Relaxed structures from a DFT study of Sc in place of Al paired with a vacancy of N at the 180° domain wall on (10-10) in wurtzite AlN

They can include metastable forms and reference structures, such as a clean host or a free molecule. Learned potentials proposed many of the starting structures, and made any amorphous part.

The defect with the wall at one place (Al107N107Sc, charge +1), relaxed in r2SCAN+rVV10:
215
Lattice="9.9454 0 0 0 9.3111 0 -0.0006 1.5534 24.2525" pbc="T T T"
N 2.711 2.243 0.94
Al 4.631 2.243 0.95
N 7.683 2.243 0.942
N 2.711 5.347 0.942
N 7.682 5.347 0.946
N 2.711 8.451 0.94
Al 4.631 8.451 0.95
N 7.683 8.451 0.943
Al 9.603 2.243 0.953
Al 4.631 5.347 0.951
Al 9.602 5.347 0.959
Al 9.603 8.451 0.953
N 0.241 0.691 1.815
Al 2.128 0.691 1.803
N 5.214 0.691 1.813
Al 7.1 0.691 1.804
N 0.241 3.794 1.817
Al 2.129 3.795 1.804
N 5.213 3.795 1.814
Al 7.1 3.794 1.806
N 0.242 6.9 1.816
Al 2.129 6.899 1.804
N 5.213 6.899 1.814
Al 7.1 6.899 1.805
N 2.72 0.691 3.601
Al 4.615 0.692 3.607
N 7.692 0.692 3.602
Al 9.588 0.692 3.608
N 2.72 3.795 3.602
Al 4.615 3.795 3.608
N 7.692 3.795 3.603
Al 9.588 3.794 3.609
N 2.72 6.899 3.602
Al 4.615 6.899 3.608
N 7.692 6.899 3.603
Al 9.588 6.899 3.609
N 0.233 2.243 4.497
Al 2.128 2.243 4.486
N 5.205 2.243 4.496
Al 7.101 2.243 4.486
N 0.233 5.347 4.496
Al 2.128 5.347 4.486
N 5.205 5.347 4.496
Al 7.101 5.347 4.486
N 0.233 8.451 4.496
Al 2.128 8.451 4.486
N 5.205 8.451 4.496
Al 7.101 8.451 4.486
N 2.724 2.243 6.285
Al 4.611 2.243 6.29
N 7.697 2.243 6.285
Al 9.584 2.243 6.289
N 2.725 5.347 6.284
Al 4.611 5.347 6.289
N 7.697 5.347 6.284
Al 9.584 5.347 6.288
N 2.725 8.451 6.284
Al 4.611 8.451 6.289
N 7.697 8.451 6.284
Al 9.584 8.451 6.288
Al 2.14 0.691 7.143
Al 7.112 0.691 7.143
Al 2.14 3.796 7.143
Al 7.112 3.796 7.142
Al 2.141 6.899 7.143
Al 7.111 6.899 7.141
N 0.22 0.691 7.154
N 5.192 0.691 7.156
N 0.22 3.796 7.154
N 5.192 3.795 7.156
N 0.221 6.899 7.153
N 5.191 6.899 7.155
Al 0.318 0.69 9.021
N 2.236 0.691 9.03
Al 5.29 0.691 9.025
N 7.209 0.691 9.028
Al 0.317 3.797 9.021
N 2.236 3.796 9.029
Al 5.29 3.796 9.025
N 7.209 3.797 9.027
Al 0.318 6.899 9.02
N 2.236 6.899 9.03
Al 5.29 6.899 9.024
N 7.208 6.899 9.025
Al 2.822 2.244 9.876
N 4.708 2.244 9.901
Al 7.791 2.244 9.874
N 9.678 2.244 9.893
Al 2.821 5.348 9.881
N 4.707 5.348 9.902
Al 7.791 5.35 9.876
N 9.679 5.349 9.898
Al 7.791 8.448 9.876
N 9.679 8.449 9.898
Al 2.821 8.45 9.881
N 4.707 8.45 9.902
Al 0.341 2.244 11.664
N 2.231 2.244 11.687
Al 5.307 2.244 11.683
N 7.202 2.244 11.685
N 2.231 5.348 11.694
Al 0.34 5.358 11.673
Al 5.308 5.352 11.683
N 7.203 5.352 11.685
Al 0.34 8.441 11.673
Al 5.308 8.447 11.683
N 7.203 8.447 11.685
N 2.231 8.451 11.694
Al 2.823 3.794 12.566
N 4.718 3.797 12.585
Al 7.787 3.8 12.552
N 9.687 3.794 12.563
Al 2.823 6.899 12.581
N 4.721 6.899 12.589
Al 7.79 6.899 12.576
N 9.692 6.899 12.592
Al 2.823 10.004 12.567
N 4.718 10.002 12.585
Al 7.787 9.998 12.552
N 9.687 10.005 12.563
Al 0.343 3.827 14.313
Al 0.342 9.972 14.313
N 2.229 3.784 14.382
Al 5.308 3.811 14.364
N 7.216 3.81 14.358
Al 0.343 6.9 14.373
N 2.233 6.899 14.383
Al 5.312 6.9 14.375
N 7.216 6.899 14.379
N 2.229 10.015 14.382
Al 5.308 9.988 14.364
N 7.216 9.989 14.358
Al 7.697 2.244 15.217
Al 2.868 2.244 15.269
N 4.769 2.244 15.268
N 4.723 5.347 15.274
N 9.701 5.327 15.285
Al 2.826 5.351 15.283
Al 7.795 5.354 15.281
Al 2.826 8.448 15.283
Al 7.795 8.446 15.281
N 4.723 8.452 15.274
N 9.701 8.472 15.285
Sc 0.244 2.244 16.999
N 7.306 2.244 17.05
N 2.309 2.244 17.058
Al 5.332 2.244 17.076
N 2.249 5.347 17.072
Al 0.355 5.373 17.093
Al 5.313 5.355 17.072
N 7.206 5.356 17.062
Al 0.355 8.427 17.093
Al 5.313 8.445 17.072
N 7.206 8.444 17.062
N 2.249 8.453 17.072
Al 2.852 3.8 17.979
N 4.757 3.795 17.967
Al 7.785 3.835 17.999
N 9.667 3.89 18.031
Al 2.834 6.9 17.981
N 4.727 6.9 17.968
Al 7.801 6.9 17.975
N 9.699 6.9 17.972
N 9.667 9.909 18.031
Al 2.852 9.999 17.979
N 4.757 10.005 17.967
Al 7.785 9.964 17.999
Al 0.346 3.813 19.804
N 2.245 3.798 19.759
Al 5.312 3.797 19.782
N 7.206 3.796 19.773
Al 0.337 6.9 19.783
N 2.237 6.9 19.761
Al 5.315 6.9 19.772
N 7.215 6.9 19.76
Al 0.346 9.987 19.804
N 2.245 10.002 19.759
Al 5.312 10.002 19.782
N 7.206 10.004 19.773
Al 2.83 2.244 20.662
N 4.723 2.244 20.659
Al 7.804 2.244 20.666
N 9.701 2.244 20.661
Al 2.831 5.351 20.663
N 4.724 5.351 20.658
Al 7.804 5.351 20.67
N 9.697 5.357 20.681
Al 2.831 8.449 20.663
N 4.724 8.449 20.658
Al 7.803 8.448 20.67
N 9.697 8.443 20.681
N 2.227 2.245 22.446
N 7.201 2.245 22.449
N 2.229 5.349 22.448
N 2.229 8.452 22.448
Al 0.341 2.245 22.472
Al 5.313 2.245 22.466
Al 5.312 5.349 22.467
N 7.199 5.35 22.451
Al 0.342 5.352 22.48
Al 0.342 8.448 22.48
Al 5.312 8.451 22.467
N 7.199 8.451 22.451
Al 2.811 3.796 23.32
N 4.73 3.796 23.32
Al 7.783 3.797 23.323
N 9.703 3.796 23.325
Al 2.812 6.9 23.322
N 4.729 6.9 23.322
Al 7.783 6.9 23.326
N 9.703 6.9 23.334
Al 2.811 10.004 23.32
N 4.73 10.004 23.32
Al 7.783 10.003 23.323
N 9.702 10.004 23.325

The defect with the wall at one place (Al107N107Sc, charge +1), relaxed in r2SCAN+rVV10:
215
Lattice="9.9454 0 0 0 9.3111 0 -0.0006 1.5534 24.2525" pbc="T T T"
N 2.732 2.242 0.935
Al 4.651 2.242 0.934
N 7.704 2.242 0.939
Al 9.622 2.242 0.93
N 2.731 5.344 0.937
Al 4.65 5.344 0.935
N 7.704 5.344 0.939
Al 9.623 5.344 0.931
Al 4.65 8.45 0.935
N 7.704 8.45 0.939
N 2.731 8.45 0.937
Al 9.623 8.451 0.931
N 0.261 0.692 1.808
Al 2.149 0.692 1.786
N 5.233 0.69 1.811
Al 7.119 0.691 1.791
N 0.261 3.792 1.808
Al 2.149 3.791 1.786
N 5.233 3.793 1.811
Al 7.119 3.793 1.791
N 0.262 6.897 1.803
Al 2.149 6.897 1.783
N 5.232 6.897 1.811
Al 7.118 6.897 1.786
N 2.737 0.694 3.594
Al 4.633 0.694 3.593
N 7.709 0.691 3.603
Al 9.601 0.701 3.583
N 2.737 3.789 3.595
Al 4.633 3.79 3.593
N 7.709 3.793 3.603
Al 9.6 3.783 3.583
N 2.738 6.897 3.595
Al 4.633 6.897 3.593
N 7.709 6.897 3.597
Al 9.599 6.897 3.574
N 0.248 2.242 4.502
Al 2.15 2.242 4.486
N 5.219 2.242 4.499
Al 7.117 2.242 4.491
N 0.253 5.347 4.472
Al 2.153 5.341 4.461
N 5.222 5.345 4.494
Al 7.117 5.347 4.476
N 0.254 8.448 4.472
Al 7.117 8.448 4.476
Al 2.153 8.454 4.461
N 5.222 8.45 4.494
Al 9.598 5.313 6.223
Al 9.598 8.482 6.223
N 2.724 2.242 6.289
Al 4.628 2.242 6.285
N 7.707 2.242 6.293
Al 9.597 2.242 6.283
N 2.723 5.331 6.268
Al 4.632 5.331 6.274
N 7.712 5.358 6.292
N 7.712 8.437 6.292
N 2.723 8.464 6.268
Al 4.632 8.464 6.274
Al 2.241 6.898 7.126
N 0.239 0.669 7.195
Al 2.144 0.696 7.19
N 5.217 0.689 7.183
Al 7.114 0.694 7.193
N 0.239 3.814 7.195
Al 2.144 3.788 7.19
N 5.217 3.795 7.183
Al 7.114 3.79 7.193
N 5.17 6.898 7.178
Al 7.072 6.898 7.18
Sc 9.696 6.898 8.91
N 2.733 0.698 8.971
Al 4.627 0.697 8.982
N 7.691 0.689 8.982
Al 9.584 0.715 9.003
N 2.733 3.786 8.971
Al 4.627 3.787 8.982
N 7.691 3.795 8.982
Al 9.584 3.769 9.003
N 2.632 6.898 8.959
Al 4.606 6.898 8.985
N 7.63 6.898 8.968
N 0.241 2.242 9.882
Al 2.139 2.242 9.885
N 5.212 2.242 9.878
Al 7.105 2.242 9.891
N 0.272 5.252 9.941
Al 2.154 5.307 9.908
N 5.182 5.348 9.876
Al 7.087 5.342 9.888
N 5.182 8.448 9.876
N 0.272 8.544 9.941
Al 2.154 8.489 9.908
Al 7.087 8.454 9.888
N 2.724 2.242 11.669
Al 4.625 2.242 11.681
N 7.703 2.242 11.671
Al 9.602 2.242 11.692
N 2.734 5.346 11.682
Al 4.627 5.345 11.691
N 7.694 5.345 11.668
Al 9.593 5.329 11.714
N 2.734 8.45 11.682
Al 4.627 8.451 11.691
N 7.694 8.451 11.668
Al 9.593 8.466 11.714
N 0.242 3.785 12.591
Al 2.136 3.791 12.579
N 5.215 3.792 12.568
Al 7.109 3.791 12.573
N 0.238 6.898 12.57
Al 2.135 6.898 12.575
N 5.217 6.898 12.568
Al 7.109 6.898 12.572
N 0.242 10.011 12.591
Al 2.136 10.005 12.579
N 5.215 10.004 12.568
Al 7.109 10.005 12.573
N 2.74 3.793 14.361
Al 4.627 3.793 14.376
N 7.71 3.794 14.358
Al 9.597 3.79 14.389
N 2.738 6.898 14.358
Al 4.626 6.898 14.376
N 7.712 6.898 14.356
Al 9.599 6.898 14.382
N 2.74 10.003 14.361
Al 4.627 10.003 14.376
N 7.71 10.002 14.358
Al 9.597 10.006 14.389
N 0.236 2.243 15.244
Al 2.156 2.243 15.236
N 5.209 2.243 15.231
Al 7.127 2.243 15.232
N 0.236 5.346 15.234
Al 2.156 5.346 15.232
N 5.209 5.346 15.229
Al 7.128 5.346 15.23
N 0.236 8.45 15.234
N 5.209 8.45 15.229
Al 7.128 8.45 15.23
Al 2.156 8.45 15.232
Al 0.339 2.243 17.121
N 2.258 2.243 17.108
Al 5.309 2.243 17.113
N 7.229 2.243 17.104
Al 0.337 5.347 17.115
N 2.257 5.346 17.104
Al 5.309 5.346 17.112
N 7.229 5.347 17.102
Al 0.337 8.45 17.115
Al 5.309 8.45 17.112
N 7.229 8.45 17.102
N 2.257 8.45 17.104
Al 2.84 3.795 17.967
N 4.727 3.795 17.976
Al 7.811 3.795 17.966
N 9.698 3.796 17.978
Al 2.839 6.898 17.966
N 4.726 6.898 17.975
Al 7.811 6.898 17.965
N 9.698 6.898 17.977
Al 2.84 10.001 17.968
N 4.727 10.001 17.976
Al 7.811 10.002 17.966
N 9.698 10.001 17.979
Al 0.352 3.795 19.771
N 2.248 3.795 19.765
Al 5.325 3.795 19.77
N 7.22 3.795 19.764
Al 0.352 6.899 19.771
N 2.248 6.899 19.764
Al 5.325 6.899 19.769
N 7.22 6.899 19.764
Al 0.352 10.001 19.771
N 2.248 10.002 19.765
Al 5.325 10.002 19.77
N 7.22 10.002 19.764
Al 2.839 2.243 20.648
Al 7.812 2.243 20.648
Al 2.839 5.347 20.648
Al 7.812 5.347 20.648
Al 2.839 8.45 20.648
Al 7.812 8.45 20.648
N 4.735 2.243 20.658
N 9.707 2.243 20.658
N 4.735 5.347 20.658
N 9.707 5.347 20.658
N 9.707 8.45 20.659
N 4.735 8.45 20.658
N 2.243 2.243 22.446
N 7.215 2.243 22.446
N 2.243 5.347 22.446
N 7.215 5.347 22.446
N 2.243 8.45 22.447
N 7.215 8.45 22.447
Al 0.356 2.243 22.451
Al 5.329 2.243 22.451
Al 0.356 5.347 22.451
Al 5.329 5.347 22.451
Al 0.356 8.45 22.452
Al 5.329 8.45 22.452
Al 2.829 3.795 23.303
N 4.749 3.795 23.317
Al 7.799 3.795 23.305
N 9.719 3.795 23.316
Al 2.828 6.898 23.305
N 4.748 6.899 23.318
Al 7.8 6.898 23.305
N 9.72 6.898 23.317
Al 2.828 10.003 23.305
N 4.748 10.003 23.318
Al 7.799 10.003 23.305
N 9.72 10.003 23.316

The defect with the wall at one place (Al107N107Sc, charge +1), relaxed in r2SCAN+rVV10:
215
Lattice="9.9454 0 0 0 9.3111 0 -0.0006 1.5534 24.2525" pbc="T T T"
N 2.714 2.242 0.938
Al 4.633 2.242 0.938
N 7.686 2.242 0.936
Al 9.606 2.242 0.936
N 2.714 5.345 0.938
Al 4.633 5.345 0.938
N 7.686 5.346 0.936
Al 9.606 5.345 0.936
N 2.714 8.449 0.939
Al 4.633 8.449 0.939
N 7.686 8.449 0.937
Al 9.606 8.449 0.938
N 0.243 0.691 1.807
Al 2.13 0.691 1.791
N 5.216 0.69 1.81
Al 7.102 0.69 1.789
N 0.244 3.794 1.807
Al 2.131 3.794 1.792
N 5.215 3.794 1.81
Al 7.102 3.794 1.788
N 0.244 6.896 1.808
Al 2.13 6.897 1.792
N 5.215 6.897 1.81
Al 7.102 6.897 1.789
N 2.72 0.691 3.599
Al 4.615 0.691 3.596
N 7.693 0.691 3.595
Al 9.589 0.692 3.591
N 2.72 3.794 3.6
Al 4.615 3.794 3.596
N 7.693 3.794 3.593
Al 9.589 3.794 3.59
N 2.72 6.896 3.599
Al 4.615 6.896 3.596
N 7.693 6.896 3.595
Al 9.589 6.895 3.591
N 0.234 2.244 4.489
Al 2.13 2.243 4.477
N 5.204 2.242 4.493
Al 7.099 2.244 4.469
N 0.234 5.343 4.489
Al 2.13 5.345 4.477
N 5.204 5.345 4.493
Al 7.099 5.343 4.469
N 0.234 8.449 4.483
Al 2.13 8.449 4.472
N 5.204 8.449 4.492
Al 7.099 8.449 4.465
N 2.722 2.241 6.288
Al 4.611 2.246 6.282
N 7.696 2.247 6.273
Al 9.579 2.253 6.27
N 2.722 5.346 6.288
Al 4.611 5.342 6.282
N 7.696 5.341 6.273
Al 9.579 5.335 6.27
N 2.726 8.449 6.281
Al 4.614 8.449 6.279
N 7.694 8.449 6.272
Al 9.577 8.449 6.258
N 0.218 0.689 7.129
Al 2.144 0.686 7.134
Al 7.109 0.696 7.114
Al 2.141 3.794 7.147
Al 7.111 3.794 7.139
N 0.218 6.899 7.129
Al 2.144 6.901 7.134
Al 7.109 6.892 7.114
N 5.193 0.691 7.153
N 0.216 3.794 7.162
N 5.192 3.794 7.157
N 5.193 6.896 7.153
Al 0.291 0.712 8.972
N 2.207 0.674 9.038
Al 5.298 0.702 9.018
N 7.235 0.704 9.003
Al 0.32 3.794 9.032
N 2.232 3.794 9.036
Al 5.289 3.794 9.028
N 7.216 3.794 9.026
Al 0.291 6.876 8.972
N 2.207 6.914 9.038
Al 5.298 6.886 9.018
N 7.235 6.885 9.003
Al 7.726 8.45 9.831
Al 2.815 2.242 9.9
N 4.707 2.237 9.898
N 9.683 2.225 9.918
Al 7.79 2.252 9.901
Al 2.815 5.347 9.9
Al 7.79 5.336 9.901
N 4.707 5.351 9.898
N 9.683 5.363 9.917
Al 2.859 8.45 9.888
N 4.752 8.45 9.891
Sc 0.252 8.45 11.633
N 2.245 2.241 11.698
Al 5.31 2.249 11.7
Al 0.354 2.267 11.724
N 7.2 2.25 11.687
Al 0.354 5.321 11.724
N 2.245 5.348 11.698
Al 5.31 5.34 11.7
N 7.2 5.338 11.687
Al 5.334 8.45 11.7
N 7.308 8.45 11.667
N 2.311 8.45 11.688
Al 2.829 3.795 12.605
N 4.723 3.794 12.592
Al 7.795 3.794 12.599
N 9.695 3.794 12.599
Al 2.85 6.894 12.605
N 4.756 6.901 12.59
Al 7.781 6.86 12.621
Al 2.85 10.006 12.605
N 4.756 9.999 12.59
Al 7.781 10.04 12.621
N 9.665 6.805 12.657
N 9.665 10.095 12.657
Al 0.338 3.795 14.407
N 2.236 3.795 14.386
Al 5.315 3.795 14.395
N 7.213 3.795 14.384
Al 0.347 6.882 14.429
N 2.245 6.897 14.385
Al 5.313 6.898 14.405
N 7.205 6.899 14.396
Al 0.347 10.019 14.429
N 2.245 10.004 14.385
Al 5.313 10.003 14.405
N 7.205 10.001 14.396
Al 2.827 2.246 15.294
N 4.723 2.245 15.282
Al 7.8 2.246 15.298
N 9.696 2.252 15.306
Al 2.827 5.343 15.294
N 4.723 5.344 15.282
Al 7.8 5.343 15.298
N 9.696 5.338 15.306
Al 2.827 8.45 15.293
N 4.723 8.45 15.284
Al 7.801 8.45 15.295
N 9.701 8.45 15.286
Al 0.34 2.247 17.098
N 2.237 2.244 17.078
Al 5.31 2.244 17.084
N 7.207 2.244 17.078
Al 0.34 5.342 17.098
N 2.237 5.346 17.078
Al 5.31 5.346 17.084
N 7.207 5.346 17.078
Al 0.339 8.45 17.09
N 2.236 8.45 17.076
Al 5.312 8.45 17.084
N 7.21 8.45 17.076
Al 2.826 3.795 17.979
N 4.721 3.795 17.971
Al 7.796 3.795 17.98
N 9.693 3.795 17.984
Al 2.825 6.899 17.977
N 4.722 6.899 17.97
Al 7.797 6.898 17.977
N 9.694 6.899 17.975
Al 2.825 10.002 17.977
N 4.722 10.002 17.97
Al 7.797 10.003 17.977
N 9.694 10.002 17.975
Al 0.336 3.795 19.776
N 2.234 3.795 19.765
Al 5.308 3.795 19.768
N 7.206 3.795 19.765
Al 0.336 6.899 19.771
N 2.234 6.899 19.763
Al 5.308 6.899 19.767
N 7.207 6.899 19.763
Al 0.336 10.002 19.771
N 2.234 10.002 19.763
Al 5.308 10.002 19.767
N 7.206 10.002 19.763
Al 2.826 2.243 20.654
N 4.72 2.243 20.657
Al 7.798 2.243 20.654
N 9.693 2.242 20.66
Al 2.826 5.347 20.654
N 4.72 5.347 20.657
Al 7.798 5.347 20.654
N 9.693 5.348 20.66
Al 2.826 8.45 20.654
N 4.721 8.45 20.657
Al 7.798 8.451 20.654
N 9.693 8.451 20.659
N 2.227 2.243 22.447
N 7.199 2.243 22.446
N 2.227 5.347 22.446
N 7.199 5.347 22.446
N 2.227 8.451 22.446
N 7.199 8.451 22.445
Al 0.34 2.243 22.456
Al 5.312 2.243 22.455
Al 0.34 5.347 22.456
Al 5.312 5.347 22.455
Al 0.34 8.451 22.456
Al 5.312 8.451 22.454
Al 2.811 3.795 23.31
N 4.73 3.795 23.317
Al 7.783 3.795 23.308
N 9.703 3.795 23.317
Al 2.811 6.899 23.31
N 4.73 6.899 23.317
Al 7.784 6.899 23.308
N 9.703 6.899 23.317
Al 2.811 10.002 23.31
N 4.73 10.002 23.318
Al 7.784 10.002 23.309
N 9.703 10.002 23.318

The defect with the wall at one place (Al107N107Sc, charge +1), relaxed in r2SCAN+rVV10:
215
Lattice="9.9454 0 0 0 9.3111 0 -0.0006 1.5534 24.2525" pbc="T T T"
N 2.72 2.242 0.938
Al 4.639 2.242 0.937
N 7.693 2.242 0.94
Al 9.612 2.242 0.937
N 2.72 5.345 0.938
Al 4.639 5.345 0.937
N 7.693 5.345 0.94
Al 9.611 5.345 0.937
N 2.72 8.449 0.939
Al 4.639 8.449 0.938
N 7.693 8.449 0.94
Al 9.612 8.449 0.938
N 0.252 0.691 1.808
Al 2.139 0.691 1.792
N 5.224 0.69 1.809
Al 7.111 0.69 1.794
N 0.252 3.794 1.808
Al 2.139 3.794 1.792
N 5.224 3.793 1.809
Al 7.111 3.794 1.794
N 0.252 6.896 1.808
Al 2.139 6.897 1.792
N 5.224 6.897 1.809
Al 7.111 6.897 1.794
N 2.733 0.691 3.597
Al 4.628 0.691 3.594
N 7.705 0.691 3.599
Al 9.6 0.692 3.591
N 2.733 3.794 3.596
Al 4.628 3.794 3.594
N 7.705 3.794 3.599
Al 9.599 3.794 3.591
N 2.733 6.896 3.597
Al 4.627 6.896 3.594
N 7.705 6.896 3.599
Al 9.6 6.895 3.591
N 0.247 2.244 4.491
Al 2.146 2.244 4.478
N 5.22 2.242 4.493
Al 7.117 2.243 4.481
N 0.247 5.344 4.491
Al 2.146 5.343 4.478
N 5.22 5.345 4.493
Al 7.117 5.344 4.481
N 0.249 8.449 4.483
Al 2.148 8.449 4.474
N 5.22 8.449 4.49
Al 7.117 8.449 4.476
N 2.734 2.245 6.282
Al 4.633 2.246 6.275
N 7.708 2.244 6.287
Al 9.603 2.252 6.269
N 2.734 5.342 6.282
Al 4.633 5.342 6.275
N 7.708 5.344 6.287
Al 9.603 5.336 6.269
N 2.738 8.449 6.279
Al 4.636 8.449 6.272
N 7.709 8.449 6.282
Al 9.603 8.449 6.255
Al 2.151 0.692 7.147
Al 2.151 6.896 7.147
N 0.255 0.686 7.159
N 5.223 0.69 7.177
Al 7.114 0.691 7.154
N 0.245 3.794 7.19
Al 2.143 3.794 7.168
N 5.218 3.794 7.183
Al 7.113 3.794 7.173
N 0.255 6.901 7.159
N 5.223 6.898 7.177
Al 7.114 6.897 7.154
Al 9.602 0.696 8.918
Al 9.602 6.892 8.918
N 2.745 0.702 8.952
Al 4.646 0.706 8.963
N 7.718 0.686 8.968
N 2.728 3.794 8.973
Al 4.621 3.794 8.973
N 7.715 3.794 8.977
Al 9.596 3.794 8.979
N 2.745 6.887 8.952
Al 4.646 6.883 8.963
N 7.718 6.902 8.968
Al 2.158 2.244 9.844
N 5.203 2.244 9.841
Al 7.123 2.248 9.848
Al 2.158 5.345 9.844
N 5.203 5.344 9.841
Al 7.123 5.341 9.848
Al 2.329 8.45 9.819
Al 7.116 8.45 9.82
N 0.233 2.213 9.852
N 0.233 5.375 9.852
N 5.197 8.45 9.852
Sc 0.084 8.45 11.616
N 2.248 2.245 11.717
Al 5.281 2.247 11.726
Al 0.332 2.267 11.747
N 7.195 2.252 11.72
Al 0.332 5.322 11.747
N 2.248 5.344 11.717
Al 5.281 5.342 11.726
N 7.195 5.337 11.72
Al 5.324 8.45 11.734
N 7.318 8.45 11.703
N 2.202 8.45 11.652
Al 2.824 3.795 12.6
N 4.704 3.795 12.597
Al 7.789 3.795 12.597
N 9.677 3.795 12.599
Al 7.762 6.849 12.633
Al 2.807 6.903 12.581
N 4.711 6.911 12.587
Al 2.808 9.997 12.581
N 4.711 9.99 12.587
Al 7.762 10.051 12.633
N 9.639 6.792 12.669
N 9.638 10.108 12.669
Al 0.323 3.795 14.411
N 2.219 3.795 14.383
Al 5.303 3.795 14.4
N 7.2 3.795 14.388
Al 0.331 6.884 14.432
N 2.226 6.902 14.374
Al 5.286 6.899 14.408
N 7.178 6.897 14.405
Al 0.331 10.017 14.432
N 2.226 9.999 14.374
Al 5.286 10.002 14.408
N 7.178 10.003 14.405
Al 2.809 2.245 15.287
N 4.705 2.246 15.281
Al 7.783 2.247 15.302
N 9.681 2.251 15.309
Al 2.809 5.345 15.287
N 4.705 5.344 15.281
Al 7.783 5.343 15.302
N 9.681 5.338 15.309
Al 2.807 8.45 15.289
N 4.702 8.45 15.286
Al 7.778 8.45 15.298
N 9.679 8.45 15.287
Al 0.327 2.247 17.099
N 2.225 2.242 17.074
Al 5.297 2.244 17.084
N 7.193 2.244 17.082
Al 0.327 5.343 17.099
N 2.225 5.347 17.074
Al 5.297 5.346 17.084
N 7.193 5.345 17.082
Al 0.324 8.45 17.09
N 2.221 8.45 17.073
Al 5.298 8.45 17.085
N 7.195 8.45 17.081
Al 2.815 3.795 17.975
N 4.71 3.795 17.971
Al 7.786 3.795 17.982
N 9.683 3.795 17.985
Al 2.813 6.899 17.975
N 4.71 6.899 17.97
Al 7.785 6.898 17.979
N 9.683 6.899 17.976
Al 2.813 10.002 17.975
N 4.71 10.002 17.97
Al 7.785 10.003 17.979
N 9.683 10.002 17.976
Al 0.33 3.795 19.776
N 2.228 3.795 19.763
Al 5.301 3.795 19.768
N 7.199 3.795 19.768
Al 0.329 6.899 19.771
N 2.227 6.899 19.762
Al 5.301 6.899 19.767
N 7.199 6.899 19.766
Al 0.329 10.002 19.771
N 2.227 10.002 19.762
Al 5.301 10.002 19.767
N 7.199 10.002 19.766
Al 2.822 2.243 20.653
N 4.716 2.243 20.657
Al 7.794 2.243 20.656
N 9.688 2.242 20.661
Al 2.822 5.347 20.653
N 4.716 5.347 20.657
Al 7.794 5.347 20.656
N 9.688 5.348 20.661
Al 2.821 8.451 20.653
N 4.716 8.451 20.657
Al 7.794 8.451 20.655
N 9.688 8.451 20.66
N 2.227 2.243 22.447
N 7.199 2.243 22.449
N 2.227 5.347 22.446
N 7.199 5.347 22.448
N 2.227 8.451 22.446
N 7.199 8.451 22.448
Al 0.34 2.243 22.457
Al 5.312 2.243 22.454
Al 0.34 5.347 22.456
Al 5.312 5.347 22.454
Al 0.339 8.451 22.456
Al 5.312 8.451 22.454
Al 2.813 3.795 23.309
N 4.732 3.795 23.316
Al 7.785 3.795 23.311
N 9.704 3.795 23.317
Al 2.813 6.899 23.31
N 4.732 6.899 23.316
Al 7.785 6.899 23.311
N 9.704 6.899 23.317
Al 2.813 10.002 23.31
N 4.732 10.002 23.317
Al 7.785 10.002 23.312
N 9.704 10.002 23.318
